Relaxed surfaces of Ni2Pd5Mg (P4/mmm)

Miller indices refer to the conventional cell with roughly a = 3.9 Å, c = 7.5 Å. A slab's termination, or an adsorbate's site, needn't be the most stable one. Unless it was free, the lattice is the bulk crystal's, which may come from another functional.

A (112) slab (5 Mg, 10 Ni and 25 Pd atoms, net moment 15.5 μB), relaxed in r2SCAN:
40
Lattice="5.506 0 0 0 9.2544 0 0 0 23.3673" pbc="T T F"
Pd 1.39 0.556 7.195
Pd 4.116 0.556 7.195
Mg 0 2.985 7.263
Pd 2.753 3.001 7.283
Pd 1.383 5.46 7.344
Pd 4.123 5.46 7.344
Ni 0 7.615 7.322
Ni 2.753 7.612 7.321
Ni 0 5.991 9.419
Pd 1.376 8.204 9.417
Pd 4.13 8.204 9.417
Pd 0 1.376 9.468
Mg 2.753 1.363 9.453
Ni 2.753 5.99 9.453
Pd 1.381 3.785 9.574
Pd 4.125 3.785 9.574
Pd 1.372 6.526 11.563
Pd 4.134 6.526 11.563
Ni 0 4.341 11.684
Ni 2.753 4.341 11.684
Mg 0 8.968 11.684
Pd 2.753 8.968 11.684
Pd 1.372 2.155 11.804
Pd 4.134 2.155 11.804
Pd 1.381 4.896 13.793
Pd 4.125 4.896 13.793
Ni 0 2.69 13.948
Ni 2.753 2.691 13.914
Pd 0 7.305 13.899
Mg 2.753 7.319 13.914
Pd 1.376 0.477 13.95
Pd 4.13 0.477 13.95
Ni 0 1.066 16.045
Ni 2.753 1.069 16.046
Pd 1.383 3.221 16.024
Pd 4.123 3.221 16.024
Mg 0 5.697 16.104
Pd 2.753 5.68 16.084
Pd 1.39 8.126 16.172
Pd 4.116 8.126 16.172

A (001) slab (2 Mg, 4 Ni and 10 Pd atoms, net moment 6.2 μB), relaxed in r2SCAN with the first 8 atoms held:
16
Lattice="3.8933 0 0 0 3.8933 0 0 0 27.1721" pbc="T T F"
Pd 1.947 0 10.549
Pd 0 1.947 10.549
Mg 0 0 12.574
Pd 1.947 1.947 12.574
Pd 1.947 0 14.598
Pd 0 1.947 14.598
Ni 0 0 16.293
Ni 1.947 1.947 16.293
Pd 1.947 0 7.197
Pd 0 1.947 7.197
Ni 0 0 8.845
Ni 1.947 1.947 8.854
Pd 1.947 0 17.994
Pd 0 1.947 17.994
Mg 0 0 20.019
Pd 1.947 1.947 19.953

A (100) slab (3 Mg, 6 Ni and 15 Pd atoms, net moment 9.2 μB), relaxed in r2SCAN with the first 8 atoms held:
24
Lattice="3.8933 0 0 0 7.4383 0 0 0 24.0533" pbc="T T F"
Ni 0 0 11.053
Pd 1.947 1.695 11.053
Mg 0 3.719 11.053
Pd 1.947 5.744 11.053
Ni 1.947 0 13
Pd 0 1.695 13
Pd 1.947 3.719 13
Pd 0 5.744 13
Pd 1.947 1.641 7.154
Mg 0 3.719 7.151
Pd 1.947 5.797 7.154
Ni 0 0 7.279
Pd 1.947 3.719 9.041
Ni 1.947 0 9.14
Pd 0 1.721 9.098
Pd 0 5.717 9.098
Ni 0 0 14.927
Pd 1.947 1.742 14.945
Pd 1.947 5.696 14.945
Mg 0 3.719 15.019
Ni 1.947 0 16.741
Pd 0 1.645 16.898
Pd 1.947 3.719 16.893
Pd 0 5.793 16.898

A (113) slab (12 Mg, 24 Ni and 60 Pd atoms, net moment 37.7 μB), relaxed in r2SCAN:
96
Lattice="5.506 0 0 0 22.2296 0 0 0 25.3742" pbc="T T F"
Mg 0 2.537 7.29
Pd 2.753 2.63 7.259
Pd 1.375 4.95 7.771
Pd 4.131 4.95 7.771
Pd 1.377 16.061 7.809
Pd 4.129 16.061 7.809
Ni 0 18.137 8.143
Ni 2.753 18.152 8.144
Ni 0 7.046 8.157
Ni 2.753 7.046 8.155
Pd 1.36 20.299 8.435
Pd 4.146 20.299 8.435
Pd 1.389 9.204 8.461
Pd 4.117 9.204 8.461
Pd 0 0.442 8.948
Mg 2.753 0.465 8.869
Mg 0 11.562 9.016
Pd 2.753 11.544 9.062
Pd 1.378 13.89 9.528
Pd 4.128 13.89 9.528
Pd 1.38 2.803 9.614
Pd 4.126 2.803 9.614
Ni 0 4.996 9.913
Ni 2.753 4.994 9.932
Ni 0 16.074 9.935
Ni 2.753 16.081 9.922
Pd 1.375 7.169 10.322
Pd 4.131 7.169 10.322
Pd 1.378 18.276 10.31
Pd 4.128 18.276 10.31
Pd 0 9.544 10.846
Mg 2.753 9.528 10.831
Mg 0 20.625 10.815
Pd 2.753 20.657 10.803
Pd 1.374 0.745 11.4
Pd 4.132 0.745 11.4
Pd 1.379 11.898 11.48
Pd 4.127 11.898 11.48
Ni 0 14.08 11.69
Ni 2.753 14.073 11.721
Ni 0 2.918 11.797
Ni 2.753 2.915 11.806
Pd 1.372 5.089 12.104
Pd 4.134 5.089 12.104
Pd 1.381 16.239 12.109
Pd 4.125 16.239 12.109
Mg 0 7.445 12.698
Pd 2.753 7.456 12.693
Pd 0 18.593 12.682
Mg 2.753 18.604 12.676
Pd 1.372 9.81 13.266
Pd 4.134 9.81 13.266
Pd 1.381 20.959 13.27
Pd 4.125 20.959 13.27
Ni 0 0.904 13.568
Ni 2.753 0.9 13.577
Ni 0 11.975 13.654
Ni 2.753 11.969 13.685
Pd 1.374 14.151 13.894
Pd 4.132 14.151 13.894
Pd 1.379 3.074 13.975
Pd 4.127 3.074 13.975
Mg 0 16.52 14.544
Pd 2.753 16.505 14.528
Pd 0 5.391 14.571
Mg 2.753 5.424 14.56
Pd 1.375 7.773 15.064
Pd 4.131 7.773 15.064
Pd 1.378 18.88 15.053
Pd 4.128 18.88 15.053
Ni 2.753 9.975 15.439
Ni 0 21.054 15.442
Ni 0 9.968 15.452
Ni 2.753 21.052 15.461
Pd 1.373 1.016 15.76
Pd 4.133 1.016 15.76
Pd 1.375 12.158 15.846
Pd 4.131 12.158 15.846
Pd 0 14.504 16.312
Pd 2.753 3.377 16.427
Mg 2.753 14.487 16.359
Mg 0 3.354 16.505
Pd 1.393 5.75 16.939
Pd 4.113 5.75 16.939
Pd 1.364 16.844 16.914
Pd 4.142 16.844 16.914
Ni 0 7.897 17.23
Ni 2.753 7.911 17.231
Ni 0 19.002 17.219
Ni 2.753 19.002 17.218
Pd 1.376 9.988 17.565
Pd 4.13 9.988 17.565
Pd 1.378 21.099 17.604
Pd 4.128 21.099 17.604
Pd 0 1.189 18.115
Mg 2.753 1.282 18.084
